Relaxed crystal structures

Hf2Ti6N7 (Fm-3m), relaxed in r2SCAN:
{"group": "Fm-3m", "cell": {"a": 8.658}, "sites": [["Hf", "8c", 0.25, 0.25, 0.25], ["Ti", "24e", 0.2597, 0, 0], ["N", "24d", 0, 0.25, 0.25], ["N", "4b", 0.5, 0.5, 0.5]]}

Zr2Ti6N7 (Fm-3m), relaxed in r2SCAN:
{"group": "Fm-3m", "cell": {"a": 8.701}, "sites": [["Zr", "8c", 0.25, 0.25, 0.25], ["Ti", "24e", 0.2607, 0, 0], ["N", "24d", 0, 0.25, 0.25], ["N", "4b", 0.5, 0.5, 0.5]]}

Ti7O6N2 (Fm-3m), relaxed in r2SCAN:
{"group": "Fm-3m", "cell": {"a": 8.381}, "sites": [["Ti", "24d", 0, 0.25, 0.25], ["Ti", "4b", 0.5, 0.5, 0.5], ["N", "8c", 0.25, 0.25, 0.25], ["O", "24e", 0.249, 0, 0]]}

Sc2Ti6N7 (Fm-3m), relaxed in PBEsol:
{"group": "Fm-3m", "cell": {"a": 8.535}, "sites": [["Sc", "8c", 0.25, 0.25, 0.25], ["Ti", "24e", 0.2597, 0, 0], ["N", "24d", 0, 0.25, 0.25], ["N", "4b", 0.5, 0.5, 0.5]]}
